CsMg2Cd2P3 (R-3m)

CsMg2Cd2P3 was modelled from KMg2Cd2As3 (R-3m; itself a constructed crystal) by replacing As by P, then replacing K by Cs.

How was it computed?
We optimised the atoms and lattice with plane-wave HSE06 in our DFT code, keeping the symmetry. For comparison we relaxed it with r2SCAN (our DFT code) and the machine-learned potential MACE-MPA-0.

Computing times, on virtual CPUs of a shared Intel Xeon server
Method | k-points | One run
HSE06 (our DFT code) | 6×6×6 | 69 s on 6 CPUs
r2SCAN (our DFT code) | 6×6×6 | 56 s on 1 CPU
SCAN+rVV10 (VASP) | 6×6×6 | not given
r2SCAN+rVV10 (our DFT code) | 6×6×6 | 46 s on 1 CPU
r2SCAN0 (our DFT code) | 4×4×4 | 1.8 min on 2 CPUs
MACE-MPA-0 | n/a | under 1 s on 1 CPU
One run is the wall time to compute the 8-atom cell from scratch, at fixed geometry with those k-points, plus any analysis of its bands, orbitals and charges, which differs between methods. Semilocal runs correct the energies, forces and stresses of r2SCAN0 (our DFT code) for a coarse k-mesh, and a single run's time leaves them out.

The formation energy's elemental references include orthorhombic P.

Where are the atoms?
data_CsMg2Cd2P3
_symmetry_space_group_name_H-M 'R-3m'
_symmetry_Int_Tables_number 166
_cell_length_a 4.341
_cell_length_b 4.341
_cell_length_c 37.601
_cell_angle_alpha 90
_cell_angle_beta 90
_cell_angle_gamma 120
loop_
_atom_site_label
_atom_site_fract_x
_atom_site_fract_y
_atom_site_fract_z
Mg1 0 0 0.1956
Cs1 0 0 0
P1 0 0 0.5
P2 0 0 0.2624
Cd1 0 0 0.4166

What does the calculation predict?
Band gap (eV): HSE06 gives 1.36, r2SCAN gives 1.04
Formation energy (eV/atom): HSE06 gives −0.521, r2SCAN gives −0.567, MACE-MPA-0 gives −0.438
Volume per atom (Å³): HSE06 gives 25.56, r2SCAN gives 25.53, MACE-MPA-0 gives 25.90
Bulk modulus (GPa): MACE-MPA-0 gives 37

r2SCAN0 typically makes a semiconductor's gap 0.7 eV too wide. The hybrid r2SCAN0 in our DFT code disagrees on the band gap, giving 2.16 eV. LDA in the program VASP disagrees on the band gap, giving 0.55 eV.

What is known of its stability?
At 0 K, HSE06 finds no imaginary vibration at the zone centre.